Relaxed surfaces of La3Mg3HfTaO12 (Ia-3)

Miller indices refer to the conventional cell with roughly a = 12.9 Å. A slab's termination, or an adsorbate's site, needn't be the most stable one. Unless it was free, the lattice is the bulk crystal's, which may come from another functional.

A (201) slab (16 Hf, 48 La, 48 Mg, 192 O and 16 Ta atoms), relaxed in r2SCAN with the first 126 atoms held:
320
Lattice="12.9479 0 0 0 28.9523 0 0 0 27.2371" pbc="T T F"
O 6.113 2.667 11.593
O 8.41 8.682 11.639
O 11.577 13.427 11.591
O 6.835 17.144 11.593
O 4.538 23.158 11.639
O 1.371 27.903 11.591
Mg 9.711 7.238 11.714
La 3.237 7.258 11.724
Mg 3.237 21.714 11.714
La 9.711 21.734 11.724
O 0.713 6.793 11.895
O 12.235 21.269 11.895
O 1.936 9.328 11.962
O 11.012 23.804 11.962
O 3.862 4.856 12.056
O 9.086 19.332 12.056
La 1.596 1.448 12.438
Mg 4.855 1.448 12.438
La 8.07 1.448 12.438
Mg 11.329 1.448 12.438
Mg 0 5.066 12.439
La 6.474 5.077 12.418
O 9.086 5.499 12.378
Hf 0 8.686 12.438
Hf 6.474 8.686 12.438
Mg 0 12.305 12.438
O 2.878 14.418 12.384
Mg 1.619 15.924 12.438
La 4.878 15.924 12.438
Mg 8.093 15.924 12.438
La 11.352 15.924 12.438
Mg 0 19.543 12.439
La 6.474 19.553 12.418
O 3.862 19.975 12.378
Hf 0 23.162 12.438
Hf 6.474 23.162 12.438
Mg 0 26.781 12.438
O 10.07 28.894 12.384
O 10.07 2.954 12.492
O 3.862 11.873 12.498
La 6.474 12.295 12.458
O 2.878 17.43 12.492
O 9.086 26.349 12.498
La 6.474 26.771 12.458
O 9.086 12.516 12.82
O 3.862 26.992 12.82
O 11.012 8.044 12.914
O 1.936 22.52 12.914
O 12.235 10.578 12.981
O 0.713 25.055 12.981
O 4.538 8.69 13.237
Mg 3.237 10.134 13.162
La 9.711 10.113 13.152
O 8.41 23.166 13.237
La 3.237 24.589 13.152
Mg 9.711 24.61 13.162
O 6.113 0.228 13.283
O 1.371 3.944 13.285
O 6.835 14.704 13.283
O 11.577 18.421 13.285
O 3.596 2.395 13.61
O 7.187 10.256 13.627
O 9.352 16.871 13.61
O 5.761 24.732 13.627
O 11.577 5.063 13.844
O 1.371 19.539 13.844
O 12.587 1.503 13.921
O 7.845 3.623 13.928
Ta 3.237 4.343 13.886
Ta 9.711 4.343 13.886
O 6.835 7.182 13.85
O 0.361 15.98 13.921
O 5.103 18.099 13.928
Ta 3.237 18.819 13.886
Ta 9.711 18.819 13.886
O 6.113 21.658 13.85
O 0.713 12.906 14.145
O 12.235 27.383 14.145
O 2.878 6.291 14.161
O 10.07 20.767 14.161
O 5.103 4.741 14.487
O 0.361 8.458 14.488
O 11.012 14.472 14.534
O 7.845 19.217 14.487
O 12.587 22.934 14.488
O 1.936 28.948 14.534
La 3.237 13.049 14.62
Mg 9.711 13.028 14.609
Mg 3.237 27.504 14.609
La 9.711 27.525 14.62
O 5.761 12.583 14.791
O 7.187 27.06 14.791
O 8.41 0.642 14.857
O 4.538 15.118 14.857
O 2.612 10.646 14.952
O 10.336 25.122 14.952
Hf 0 0 15.333
Hf 6.474 0 15.333
Mg 6.474 3.619 15.333
O 9.352 5.732 15.279
Mg 1.619 7.238 15.333
La 4.878 7.238 15.333
Mg 8.093 7.238 15.333
La 11.352 7.238 15.333
La 0 10.867 15.313
Mg 6.474 10.857 15.334
O 10.336 11.289 15.273
Hf 0 14.476 15.333
Hf 6.474 14.476 15.333
Mg 6.474 18.095 15.333
O 3.596 20.208 15.279
La 1.596 21.714 15.333
Mg 4.855 21.714 15.333
La 8.07 21.714 15.333
Mg 11.329 21.714 15.333
La 0 25.343 15.313
Mg 6.474 25.333 15.334
O 2.612 25.765 15.273
O 10.336 3.187 15.394
La 0 3.609 15.353
O 9.352 8.744 15.387
O 2.612 17.663 15.394
La 0 18.085 15.353
O 3.596 23.22 15.387
O 2.612 3.83 15.715
O 10.336 18.306 15.715
O 10.075 6.585 7.043
O 2.873 21.061 7.043
O 4.958 6.674 7.818
O 1.699 7.901 7.809
O 7.99 21.15 7.818
O 11.249 22.377 7.809
Ta 3.36 7.344 8.424
Ta 9.549 7.571 8.406
O 10.094 9.363 8.381
Ta 9.588 21.82 8.424
Ta 3.399 22.048 8.406
O 2.854 23.839 8.381
O 0.906 1.295 8.454
O 0.679 4.518 8.478
O 12.042 15.771 8.454
O 12.269 18.994 8.478
O 6.319 11.548 8.615
O 6.628 26.025 8.615
O 7.712 7.783 8.697
O 5.236 22.259 8.697
La 3.266 1.32 8.913
O 11.039 2.782 8.905
O 12.768 11.508 8.877
La 9.682 15.796 8.913
O 1.909 17.258 8.905
O 0.18 25.984 8.877
O 5.914 0.911 8.969
O 7.034 15.387 8.969
Mg 9.844 1.338 9.068
Mg 3.103 15.815 9.068
O 4.55 3.347 9.189
O 10.29 13.521 9.204
O 8.398 17.823 9.189
O 2.657 27.997 9.204
Mg 6.37 6.477 9.272
Mg 6.45 13.483 9.33
Mg 6.578 20.953 9.272
Mg 6.498 27.959 9.33
La 0.061 6.36 9.359
La 12.887 20.836 9.359
Hf 0.094 2.872 9.46
O 3.797 8.769 9.538
Mg 11.372 10.318 9.502
La 7.992 10.372 9.505
Mg 4.956 10.495 9.527
La 12.872 13.77 9.457
O 2.45 14.132 9.497
Hf 12.854 17.348 9.46
O 9.151 23.245 9.538
Mg 1.576 24.794 9.502
La 4.956 24.849 9.505
Mg 7.992 24.971 9.527
La 0.076 28.246 9.457
O 10.498 28.608 9.497
Hf 6.4 2.762 9.64
La 1.516 10.258 9.619
Hf 6.548 17.238 9.64
La 11.432 24.735 9.619
O 2.748 6.113 9.698
O 3.45 11.591 9.669
O 10.2 20.589 9.698
O 9.498 26.067 9.669
O 7.16 4.732 9.889
O 10.34 6.679 9.915
O 5.787 19.208 9.889
O 2.608 21.155 9.915
O 8.429 2.212 10.034
O 4.519 16.688 10.034
Mg 3.235 4.257 10.25
Mg 9.713 18.733 10.25
La 9.842 4.227 10.257
La 3.106 18.703 10.257
O 2.002 2.808 10.448
O 12.55 8.987 10.419
O 10.946 17.284 10.448
O 0.397 23.464 10.419
O 7.85 12.697 10.487
O 5.098 27.173 10.487
O 10.034 11.083 10.73
O 2.914 25.559 10.73
O 12.192 4.49 10.756
O 5.08 13.703 10.844
O 0.755 18.967 10.756
O 7.868 28.18 10.844
Ta 3.193 13.027 10.914
Ta 9.755 27.503 10.914
O 12.625 1.413 11.011
Ta 9.73 13.04 10.971
O 0.323 15.89 11.011
Ta 3.218 27.517 10.971
O 6.103 10.169 11.073
O 1.366 12.297 11.122
O 6.845 24.645 11.073
O 11.582 26.773 11.122
O 5.771 7.058 11.21
O 7.177 21.534 11.21
O 3.607 0.531 11.267
O 9.341 15.007 11.267
O 8.365 13.809 15.771
O 4.583 28.285 15.771
O 5.885 1.876 15.867
O 7.063 16.352 15.867
Mg 9.634 1.482 16.119
Mg 3.314 15.959 16.119
La 3.295 1.467 16.175
O 0.378 5.989 16.219
La 9.653 15.943 16.175
O 12.57 20.465 16.219
O 11.016 0.06 16.288
O 5.114 9.795 16.274
O 1.932 14.536 16.288
O 7.834 24.271 16.274
O 0.722 1.57 16.529
O 12.226 16.046 16.529
O 2.796 8.21 16.563
O 10.151 22.686 16.563
O 7.896 10.86 16.712
O 12.662 12.92 16.74
O 5.052 25.336 16.712
O 0.286 27.397 16.74
O 6.875 7.413 16.82
Ta 3.248 10.135 16.838
Ta 9.759 10.165 16.829
O 6.072 21.889 16.82
Ta 3.189 24.642 16.829
Ta 9.699 24.611 16.838
O 11.607 9.309 16.877
O 1.341 23.785 16.877
O 7.037 4.294 17.146
O 3.56 12.136 17.126
O 5.911 18.77 17.146
O 9.388 26.612 17.126
O 4.55 5.95 17.4
O 8.398 20.426 17.4
La 9.585 4.332 17.494
Mg 3.39 4.371 17.477
O 1.351 10.565 17.516
O 6.155 14.248 17.456
La 3.363 18.808 17.494
Mg 9.558 18.847 17.477
O 11.597 25.041 17.516
O 6.793 28.724 17.456
O 8.925 2.196 17.808
O 4.023 16.672 17.808
O 11.105 6.374 17.896
O 1.843 20.85 17.896
O 4.382 2.817 17.999
O 12.368 3.762 18.022
O 10.293 11.645 18.01
Mg 5.168 12.699 17.952
La 8.27 12.93 18.007
O 8.566 17.293 17.999
O 0.579 18.239 18.022
O 2.655 26.122 18.01
Mg 7.78 27.175 17.952
La 4.678 27.406 18.007
O 3.107 0.068 18.081
La 6.493 2.132 18.104
Mg 0.15 9.142 18.078
La 1.529 13.096 18.096
Mg 11.391 13.464 18.145
O 9.841 14.544 18.081
La 6.455 16.608 18.104
Mg 12.798 23.618 18.078
La 11.419 27.572 18.096
Mg 1.557 27.94 18.145
Hf 0.148 5.718 18.153
Hf 6.511 6.064 18.16
Hf 12.8 20.194 18.153
Hf 6.437 20.541 18.16
Mg 0.021 1.861 18.284
O 9.029 9.076 18.333
Mg 12.927 16.337 18.284
O 3.919 23.552 18.333
La 6.473 9.513 18.406
La 6.474 23.989 18.406
O 2.051 5.242 18.597
O 3.837 9.632 18.597
O 10.897 19.718 18.597
O 9.111 24.108 18.597
Mg 9.639 7.332 18.674
Mg 3.309 21.808 18.674
O 8.388 5.916 18.927
La 3.238 7.317 18.88
O 0.716 7.559 18.92
O 4.559 20.392 18.927
La 9.71 21.794 18.88
O 12.232 22.035 18.92
O 12.909 0.035 19
O 6.367 11.69 18.992
O 0.039 14.511 19
O 6.581 26.166 18.992
O 5.659 7.38 19.412
O 7.289 21.856 19.412

A (110) slab (8 Hf, 24 La, 24 Mg, 96 O and 8 Ta atoms), relaxed in r2SCAN with the first 84 atoms held:
160
Lattice="11.2132 0 0 -3.7377 10.5719 0 0 0 33.8138" pbc="T T F"
O 5.098 9.054 12.21
O 7.973 1.418 12.261
O 2.793 2.43 12.398
O -0.914 8.133 12.509
Mg 4.672 2.642 12.925
La 6.528 5.268 12.925
Mg -2.804 7.928 12.925
La -0.947 10.554 12.925
O -3.24 9.778 13.341
O 5.098 0.8 13.453
O -0.638 5.181 13.641
O 2.417 5.347 13.59
O 10.299 1.52 14.101
Mg 8.41 1.982 14.07
La 0.947 3.295 14.086
La 0.947 7.259 14.054
Mg 4.672 8.59 14.069
O 2.793 9.153 14.149
O 5.059 3.91 14.35
O 8.114 6.596 14.337
O 8.114 3.871 14.518
O 5.059 6.723 14.455
O 1.738 1.142 14.965
O 0.223 9.451 15.026
Hf 0 0 15.214
Ta 5.607 0 15.214
Ta -1.869 5.286 15.214
Hf 3.738 5.286 15.214
O 7.252 1.121 15.402
O 5.738 9.43 15.463
O -0.638 6.701 15.91
O 2.417 3.849 15.974
O -0.638 3.976 16.091
O 2.417 6.662 16.079
O 4.683 1.419 16.279
La 6.528 7.277 16.343
O -2.823 9.052 16.328
Mg 2.804 1.982 16.359
La 6.528 3.313 16.375
Mg -0.934 8.589 16.358
O 5.059 5.225 16.838
O 8.114 5.39 16.788
O 2.378 9.772 16.976
O 10.716 0.794 17.087
La 8.423 0.018 17.503
Mg -0.934 2.643 17.503
La 0.947 5.304 17.503
Mg 2.804 7.929 17.503
O 8.39 2.439 17.919
O 4.683 8.142 18.031
O 2.378 1.518 18.219
O -0.497 9.154 18.168
Mg 4.672 4.625 18.648
Mg 8.41 5.947 18.647
La -2.79 9.902 18.632
La 4.685 0.652 18.663
O 5.738 2.998 18.679
O 7.252 7.531 18.727
O 0.223 3.366 18.915
O 1.738 7.142 18.928
O -0.914 6.205 19.033
O 2.793 4.275 19.096
O 6.978 0.624 19.543
O 6.115 9.854 19.604
Ta 1.869 2.643 19.792
Hf 7.475 2.643 19.792
Hf 0 7.929 19.792
Ta 5.607 7.929 19.792
O 7.973 4.662 20.041
O 5.098 6.004 19.98
O 0.945 1.011 20.488
O 0.914 9.653 20.552
O 3.514 1.92 20.669
O -1.738 8.715 20.657
Mg 10.279 0.66 20.936
O 9.213 2.288 20.905
La -0.947 4.634 20.921
O 3.961 8.327 20.857
Mg 2.804 9.911 20.937
La 2.79 5.956 20.952
O 1.36 3.768 21.365
O 0.497 6.704 21.416
O 6.53 7.716 21.553
O 6.561 2.847 21.665
O -1.312 4.754 8.003
O 3.237 5.777 8.049
La 0.935 5.313 8.547
La 8.398 0.001 8.64
Mg -1.039 3.045 8.732
Mg 2.963 7.507 8.733
O 1.103 7.666 8.878
O 0.827 2.882 8.959
O 6.943 3.88 9.035
O 6.108 6.855 9.074
La 4.707 4.593 9.349
La 8.435 5.942 9.338
O 3.524 2.349 9.537
O -1.753 8.187 9.51
Mg 4.627 0.852 9.711
O 6.558 0.904 9.717
O 9.151 1.786 9.67
O 3.989 8.745 9.711
Mg -2.776 9.716 9.73
O 6.504 9.612 9.825
O 2.339 4.563 10.504
O -0.452 5.928 10.452
Ta 1.882 2.645 10.599
Hf 7.418 2.73 10.621
Ta 5.668 7.849 10.631
Hf -0.008 7.943 10.589
O 1.39 0.68 10.782
O 0.487 9.985 10.867
O 4.651 6.297 11.25
O 8.423 4.367 11.3
O 5.725 3.387 11.489
O 7.264 7.248 11.508
O 0.176 2.994 11.676
O 1.786 7.617 11.73
Mg -0.927 4.643 11.814
Mg 2.793 5.938 11.812
La 10.288 0.676 11.895
La 2.771 9.904 11.869
Mg 4.707 2.546 22.098
La 6.506 5.262 22.054
Mg 8.35 8.064 22.083
La -0.92 10.556 22.172
O 4.264 4.425 22.451
O 8.78 6.189 22.553
O 9.934 0.007 22.735
O 3.1 10.485 22.778
O 2.83 6.706 23.245
Mg 0.894 3.242 23.277
O -0.93 3.996 23.291
Mg 0.973 7.297 23.261
La 8.462 1.887 23.363
La 4.652 8.653 23.412
O 4.282 1.334 23.528
O 1.387 1.394 23.568
O -2.329 9.155 23.562
O 0.573 9.162 23.64
O 5.492 6.316 24.149
Hf 3.734 5.118 24.226
Ta -1.864 5.478 24.189
O 7.757 4.236 24.292
Hf -0.021 0.059 24.492
O 2.118 4.014 24.524
O -0.285 6.482 24.495
Ta 1.94 10.482 24.499
O 6.674 1.519 24.991
O 10.025 1.56 24.99
O 6.379 8.975 25.032
O 3.056 9.144 25.09
Mg 6.38 3.353 25.344
Mg 6.764 7.163 25.313
La 2.935 1.899 25.427
La -1.007 8.75 25.478
O 4.602 3.881 25.586
O 8.546 6.582 25.571
O 1.46 0.017 25.937
O 0.592 10.551 25.905

A (312) slab (12 Hf, 36 La, 36 Mg, 144 O and 12 Ta atoms), relaxed in r2SCAN with the first 100 atoms held:
240
Lattice="11.2132 0 0 3.7377 27.9706 0 0 0 28.2149" pbc="T T F"
O 8.39 19.559 11.85
O 5.738 12.149 11.882
O 13.591 20.527 11.868
O 8.114 16.399 11.953
O 5.059 16.572 11.959
La 2.79 5.262 12.182
Mg 4.672 8.741 12.175
O 2.417 14.966 12.206
Mg 10.279 19.229 12.176
La 12.161 22.73 12.194
O 8.836 26.854 12.196
O 6.561 9.188 12.298
O 11.437 11.987 12.288
O 10.575 14.874 12.353
O 9.213 2.698 12.538
O 7.973 0.172 12.578
O 5.475 25.434 12.818
O 3.514 2.969 12.882
O 3.24 23.285 12.877
O 10.99 25.001 12.88
Mg 10.279 4.246 13.042
Mg 12.147 7.742 13.041
La 6.528 18.227 13.023
La 8.423 21.71 13.035
O 14.037 26.354 13.025
O 1.36 9.656 13.146
O 10.575 17.508 13.074
O 2.793 11.98 13.214
O 2.417 17.589 13.226
O 10.716 20.841 13.174
O 8.421 24.196 13.338
O 0.945 3.768 13.35
Ta 1.869 1.998 13.474
Hf 7.475 1.998 13.474
Mg 6.541 5.495 13.473
Mg 4.672 12.486 13.474
Hf 3.738 15.983 13.474
Ta 9.344 15.983 13.474
Mg 2.804 19.48 13.473
Mg 12.147 26.472 13.474
O 2.793 0.228 13.597
O 10.268 7.77 13.609
O 5.059 14.377 13.721
O 4.683 19.986 13.733
O 7.973 11.126 13.773
O 6.115 22.31 13.802
O 4.652 5.612 13.922
La 10.266 10.257 13.912
La 12.161 13.739 13.924
O 8.114 14.458 13.874
Mg 6.541 24.224 13.906
Mg 8.41 27.721 13.906
O 0.223 1.027 14.066
O 2 6.532 14.13
O 7.699 6.965 14.067
O 4.235 8.682 14.07
O 5.738 1.298 14.409
O 6.978 3.824 14.37
O 8.114 17.092 14.595
O 12.127 22.779 14.649
O 5.059 17.001 14.741
O 7.252 19.98 14.659
O 9.853 5.112 14.751
La 6.528 9.237 14.753
Mg 8.41 12.737 14.771
Mg 14.017 23.226 14.772
La 4.685 26.705 14.765
O 2.417 15.394 14.988
O 10.575 15.567 14.995
O 5.098 11.439 15.079
O 10.299 12.407 15.097
O 12.951 19.817 15.065
La 4.685 3.51 15.192
Hf 3.738 6.993 15.204
Ta 9.344 6.993 15.204
La 2.79 10.475 15.216
La 12.161 17.495 15.192
Ta 5.607 20.978 15.204
Hf 11.213 20.978 15.204
La 10.266 24.46 15.216
O 8.39 1.578 15.31
O 2.378 2.546 15.329
O 9.475 22.138 15.342
O 11.851 26.389 15.413
O 8.796 26.562 15.419
Mg 10.279 1.248 15.636
La 6.528 15.251 15.642
Mg 8.41 18.73 15.636
La 0.947 4.748 15.654
O 8.836 8.873 15.657
O 3.961 21.976 15.749
O 6.155 24.955 15.667
O 10.299 19.177 15.758
O 14.313 24.864 15.813
O 11.711 10.161 16.038
O 1.738 12.688 15.998
O 3.24 5.303 16.337
O 10.99 7.02 16.341
O 5.475 7.453 16.278
O 7.252 12.958 16.342
O 12.663 24.587 7.991
O 4.426 9.536 8.558
La 13.916 23.187 8.76
O 8.793 20.754 8.941
O 6.675 4.671 9.045
Mg 6.207 9.085 9.077
O 10.223 7.642 9.522
O 3.44 20.868 9.491
Mg 12.22 25.713 9.499
La 2.801 8.515 9.596
Mg 10.182 21.868 9.608
O 6.754 7.409 9.733
O 12.091 21.588 9.682
O 6.889 10.692 9.793
La 4.718 11.807 9.791
O 10.207 2.443 9.885
O 1.253 4.65 9.899
O 12.392 27.627 9.897
O 2.681 18.141 10.018
Mg 10.463 9.437 10.117
O 4.661 14.106 10.065
O 11.924 14.653 10.054
Mg 0.82 2.825 10.159
Ta 5.784 5.773 10.205
Ta 13.129 19.913 10.168
Hf 7.495 20.097 10.192
O 10.377 25.632 10.235
Hf 11.176 6.089 10.258
O 12.252 9.934 10.264
Mg 6.575 23.631 10.306
O 4.268 0.91 10.377
La 8.356 3.547 10.427
O 2.464 12.238 10.397
Mg 2.635 14.137 10.446
O 4.687 23.612 10.397
Mg 4.474 17.673 10.478
La 6.515 0.062 10.618
O 4.406 4.478 10.64
O 5.85 19.025 10.564
O 11.432 19.055 10.622
O 7.686 25.064 10.617
O 4.279 26.711 10.637
O 13.231 24.414 10.712
O 4.27 7.136 10.911
O 6.891 21.806 10.935
Mg 10.477 13.463 11.038
Mg 4.621 2.617 11.24
O 3.527 9.968 11.248
O 8.519 12.851 11.166
La 12.045 16.553 11.221
O 9.784 22.981 11.212
La 6.536 27.329 11.209
O 1.272 7.033 11.31
La 10.188 0.475 11.422
O 9.839 5.387 11.472
O 9.246 9.812 11.534
O 1.415 1.595 11.552
O 6.58 2.379 11.59
O 6.96 5.49 11.623
La 8.297 7.637 11.729
Ta 1.846 11.036 11.747
Hf 7.581 11.146 11.66
La 6.532 14.533 11.664
Ta 9.34 24.973 11.675
Hf 3.739 25.115 11.715
La 4.569 21.641 11.772
La 6.709 0.125 16.325
La 8.541 3.884 16.438
Mg 4.683 17.745 16.435
O 2.792 8.336 16.549
Mg 2.781 14.223 16.516
O 5.186 19.582 16.533
O 14.413 27.526 16.537
O 10.792 2.868 16.556
O 8.312 6.165 16.659
O 6.513 21.922 16.722
O 6.236 27.548 16.674
Hf 11.072 11.972 16.836
O 4.679 13.834 16.835
Mg 2.769 1.456 16.886
Hf 7.345 25.79 16.901
Ta 5.487 11.921 16.98
Mg 10.28 15.402 16.968
O 2.844 17.764 16.98
Mg 8.445 22.407 17.022
Ta 13.084 25.973 17.022
Mg 12.048 8.49 17.074
O 6.501 10.246 17.112
O 8.695 24.327 17.089
O 4.726 1.865 17.163
O 11.672 21.197 17.259
O 11.817 24.559 17.286
O 6.209 4.282 17.354
O 3.898 11 17.448
O 8.37 15.495 17.418
La 4.553 23.802 17.522
Mg 8.34 9.551 17.559
O 5.635 16.514 17.626
O 11.458 16.841 17.639
O 8.136 18.396 17.603
La 2.912 20.366 17.581
Mg 6.523 6.474 17.656
O 9.422 11.217 17.775
O 10.561 13.677 17.776
O 12.018 27.388 17.944
Mg 12.257 22.89 17.989
La 4.661 8.704 18.146
O 2.474 15.152 18.194
La 10.378 19.407 18.179
O 1.277 4.614 18.251
O 1.636 1.694 18.377
Mg 3.224 5.245 18.376
O 8.829 21.071 18.432
O 14.071 22.526 18.354
O 6.069 25.462 18.416
O 14.291 25.595 18.439
Ta 5.534 2.951 18.474
Hf 11.271 3.036 18.488
O 7.714 7.918 18.545
La 8.293 13.233 18.469
Ta 13.24 17.043 18.489
La 6.676 20.143 18.499
O 9.582 4.213 18.554
La 4.578 27.528 18.576
O 4.639 6.625 18.73
La 9.783 6.756 18.719
Hf 7.282 16.753 18.658
O 11.187 8.3 18.776
O 5.955 12.56 18.777
O 12.6 18.801 19.035
Mg 8.605 0.887 19.148
O 6.953 1.877 19.069
La 4.697 14.616 19.088
O 4.473 19.999 19.253
O 10.41 1.327 19.352
O 4.213 3.718 19.421
O 6.889 15.108 19.702
O 3.412 16.911 19.866
O 6.565 18.15 19.926
Mg 4.65 18.333 20.123

A (100) slab (8 Hf, 24 La, 24 Mg, 96 O and 8 Ta atoms), relaxed in r2SCAN with the first 64 atoms held:
160
Lattice="12.9479 0 0 0 12.9479 0 0 0 28.5879" pbc="T T F"
O 3.596 1.371 12.367
O 9.352 5.103 12.367
O 2.878 7.845 12.367
O 10.07 11.577 12.367
O 7.845 2.612 12.633
O 5.103 3.862 12.633
O 11.577 9.086 12.633
O 1.371 10.336 12.633
La 1.596 0 12.993
Mg 4.855 0 12.993
La 8.07 0 12.993
Mg 11.329 0 12.993
Ta 3.237 3.237 12.993
Ta 9.711 3.237 12.993
Mg 1.619 6.474 12.993
La 4.878 6.474 12.993
Mg 8.093 6.474 12.993
La 11.352 6.474 12.993
Ta 3.237 9.711 12.993
Ta 9.711 9.711 12.993
O 1.371 2.612 13.352
O 11.577 3.862 13.352
O 5.103 9.086 13.352
O 7.845 10.336 13.352
O 10.07 1.371 13.618
O 2.878 5.103 13.618
O 9.352 7.845 13.618
O 3.596 11.577 13.618
O 6.113 0.713 14.294
O 6.835 5.761 14.294
O 0.361 7.187 14.294
O 12.587 12.235 14.294
Mg 0 3.237 14.61
La 6.474 3.237 14.633
La 0 9.711 14.633
Mg 6.474 9.711 14.61
O 3.862 2.878 14.858
O 9.086 3.596 14.858
O 2.612 9.352 14.858
O 10.336 10.07 14.858
O 1.936 0.361 15.516
O 11.012 6.113 15.516
O 4.538 6.835 15.516
O 8.41 12.587 15.516
O 12.235 1.936 15.869
O 0.713 4.538 15.869
O 7.187 8.41 15.869
O 5.761 11.012 15.869
Hf 0 0 16.23
Hf 6.474 0 16.23
Mg 3.237 1.619 16.23
La 9.711 1.596 16.23
La 3.237 4.878 16.23
Mg 9.711 4.855 16.23
Hf 0 6.474 16.23
Hf 6.474 6.474 16.23
Mg 3.237 8.093 16.23
La 9.711 8.07 16.23
Mg 9.711 11.329 16.23
La 3.237 11.352 16.23
O 7.187 1.936 16.591
O 5.761 4.538 16.591
O 12.235 8.41 16.591
O 0.713 11.012 16.591
O 7.078 0.923 8.017
O 12.344 7.397 8.017
La 6.406 2.966 8.167
La 0.068 9.44 8.167
O 9.718 3.086 8.436
O 9.704 9.56 8.436
Mg 11.684 2.662 8.545
O 4.191 3.407 8.527
Mg 7.738 9.136 8.545
O 2.282 9.881 8.527
O 11.066 0.584 9.093
O 8.356 7.058 9.093
O 0.512 1.923 9.242
O 1.948 6.086 9.211
O 5.962 8.397 9.242
O 4.525 12.56 9.211
O 12.123 4.465 9.355
O 7.299 10.939 9.355
Hf 12.921 6.385 9.637
Hf 6.5 12.858 9.637
Mg 9.513 1.637 9.735
Mg 3.327 4.79 9.651
Mg 9.909 8.111 9.735
Mg 3.147 11.264 9.651
La 3.406 1.585 9.812
La 9.657 4.903 9.794
La 3.068 8.059 9.812
La 9.764 11.377 9.794
Hf 12.888 0.121 9.918
O 7.113 4.552 9.915
Hf 6.534 6.595 9.918
O 12.309 11.025 9.915
O 5.844 1.867 10.197
O 0.63 8.341 10.197
O 4.596 6.133 10.396
O 1.878 12.607 10.396
O 8.408 0.292 10.545
O 11.013 6.766 10.545
O 2.636 3.595 11.127
O 3.838 10.069 11.127
O 10.307 2.847 11.151
O 9.115 9.321 11.151
La 0.074 3.374 11.336
La 6.4 9.848 11.336
Mg 6.486 3.272 11.351
Mg 12.936 9.746 11.351
O 12.587 0.733 11.734
O 0.344 5.708 11.708
O 6.835 7.207 11.734
O 6.129 12.182 11.708
O 8.441 6.142 16.914
O 10.981 12.616 16.914
O 4.511 0.36 16.981
O 1.963 6.834 16.981
O 2.59 2.877 17.543
O 10.47 3.658 17.542
O 3.884 9.351 17.543
O 8.952 10.132 17.542
La 0.019 3.119 18.018
Mg 6.485 3.253 17.975
La 6.455 9.593 18.018
Mg 12.937 9.727 17.975
O 0.423 0.748 18.118
O 6.051 7.222 18.118
O 12.678 5.849 18.253
O 6.743 12.323 18.253
O 3.706 5.121 18.819
O 2.768 11.595 18.819
O 9.196 1.435 18.949
O 10.225 7.909 18.949
O 7.989 3.899 18.989
O 11.433 10.373 18.989
O 5.061 2.552 19.132
O 1.413 9.026 19.132
Mg 11.144 6.298 19.232
Mg 8.278 12.772 19.232
La 4.716 0.012 19.346
Ta 3.222 3.182 19.276
Ta 9.794 3.305 19.266
La 1.758 6.485 19.346
Ta 3.252 9.656 19.276
Ta 9.628 9.779 19.266
Mg 1.534 0.027 19.574
Mg 4.94 6.501 19.574
O 11.484 2.49 19.744
La 7.966 6.354 19.662
O 7.938 8.964 19.744
La 11.456 12.828 19.662
O 1.595 4.034 19.847
O 4.879 10.508 19.847
O 2.861 1.421 19.977
O 3.613 7.895 19.977
O 10.127 4.994 20.146
O 9.295 11.468 20.146
O 6.286 5.951 20.742
O 0.187 12.425 20.742
